Relaxed crystal structures

Mo3Pd13 (Amm2), relaxed in r2SCAN:
{"group": "Amm2", "cell": {"a": 7.66, "b": 7.91, "c": 7.88}, "sites": [["Mo", "2a", 0, 0, 0], ["Mo", "4c", 0.2429, 0, 0.2342], ["Pd", "2a", 0, 0, 0.484], ["Pd", "2b", 0.5, 0, -0.002], ["Pd", "2b", 0.5, 0, 0.4914], ["Pd", "4c", 0.2473, 0, 0.7452], ["Pd", "4d", 0, 0.2472, 0.2438], ["Pd", "4e", 0.5, 0.2412, 0.2424], ["Pd", "8f", 0.249, 0.2486, 0.992]]}

Pd32P (Pm-3m), no spin, relaxed in r2SCAN:
{"group": "Pm-3m", "cell": {"a": 7.917}, "sites": [["P", "1b", 0.5, 0.5, 0.5], ["Pd", "6f", 0.2247, 0.5, 0.5], ["Pd", "8g", 0.2469, 0.2469, 0.2469], ["Pd", "6e", 0.2476, 0, 0], ["Pd", "12h", 0.2429, 0.5, 0]]}

Pd32B (Pm-3m), no spin, relaxed in r2SCAN:
{"group": "Pm-3m", "cell": {"a": 7.862}, "sites": [["B", "1b", 0.5, 0.5, 0.5], ["Pd", "6f", 0.2394, 0.5, 0.5], ["Pd", "8g", 0.248, 0.248, 0.248], ["Pd", "6e", 0.2492, 0, 0], ["Pd", "12h", 0.2471, 0.5, 0]]}
